Relaxed surfaces of CsSc3Te4 (P-3m1)

Miller indices refer to the conventional cell with roughly a = 4.2 Å, c = 15.8 Å. A slab's termination, or an adsorbate's site, needn't be the most stable one. Unless it was free, the lattice is the bulk crystal's, which may come from another functional.

A (0001) slab (2 Cs, 6 Sc and 8 Te atoms), relaxed in r2SCAN+rVV10:
16
Lattice="4.2492 0 0 0 7.3599 0 0 0 31.968" pbc="T T F"
Cs 0 7.295 8.385
Te 0 2.467 11.003
Te 2.125 6.117 11.064
Sc 0 0.032 12.616
Sc 2.125 3.641 12.571
Te 2.125 1.229 14.339
Te 0 4.903 14.311
Sc 2.125 3.692 15.983
Sc 0 7.347 15.985
Te 0 2.451 17.629
Te 2.125 6.136 17.656
Sc 0 0.039 19.397
Sc 2.125 3.648 19.352
Te 0 4.923 20.904
Te 2.125 1.213 20.964
Cs 2.125 3.745 23.583

A (0001) slab with Sc3Te4 beyond the crystal's formula (1 Cs, 6 Sc and 8 Te atoms), relaxed in r2SCAN+rVV10:
15
Lattice="4.2492 0 0 -2.1246 3.6799 0 0 0 41.8606" pbc="T T F"
Te 0 2.453 8.152
Sc 0 0 9.592
Te 2.125 1.227 11.46
Sc 0 0 13.143
Te 0 2.453 14.799
Sc 0 0 16.504
Te 2.125 1.227 18.087
Cs 0 0 20.93
Te 0 2.453 23.774
Sc 0 0 25.357
Te 2.125 1.227 27.062
Sc 0 0 28.718
Te 0 2.453 30.401
Sc 0 0 32.269
Te 2.125 1.227 33.709
